Relaxed crystal structures

Na6Si2O6(O2) (P1), relaxed in r2SCAN:
{"group": "P1", "cell": {"a": 6.698, "b": 6.367, "c": 4.662, "alpha": 90.7, "beta": 90, "gamma": 100.39}, "sites": [["Si", "1a", 0, 0.158, 0.539], ["Si", "1a", 0.1471, 0.9368, 0.0339], ["O", "1a", 0.9887, 0.0832, 0.8828], ["O", "1a", 0.0859, 0.9541, 0.3807], ["O", "1a", 0.1617, 0.372, 0.4976], ["O", "1a", 0.7742, 0.172, 0.4439], ["O", "1a", 0.3732, 0.0584, 0.9732], ["O", "1a", 0.0898, 0.6909, 0.9456], ["Na", "1a", 0.2782, 0.422, 0.0239], ["Na", "1a", 0.8201, 0.3931, 0.0434], ["Na", "1a", 0.3484, 0.7093, 0.5672], ["Na", "1a", 0.8725, 0.6438, 0.5456], ["Na", "1a", 0.6608, 0.9299, 0.0562], ["Na", "1a", 0.4758, 0.2616, 0.5289], ["O", "1a", 0.5893, 0.5897, 0.203], ["O", "1a", 0.5919, 0.5857, 0.8726]]}

Na5AlSi2O8 (C2), relaxed in r2SCAN:
{"group": "C2", "cell": {"a": 7.23, "b": 7.544, "c": 7.266, "beta": 89.79}, "sites": [["Na", "2a", 0, 0.025, 0], ["Na", "2a", 0, 0.4816, 0], ["Na", "2b", 0, 0.0752, 0.5], ["Na", "4c", 0.2257, 0.7766, 0.2471], ["Si", "4c", 0.2241, 0.7666, 0.7428], ["Al", "2b", 0, 0.4932, 0.5], ["O", "4c", 0.0607, 0.9074, 0.7318], ["O", "4c", 0.0693, 0.3562, 0.3142], ["O", "4c", 0.1902, 0.6147, 0.5779], ["O", "4c", 0.2569, 0.1792, 0.0559]]}
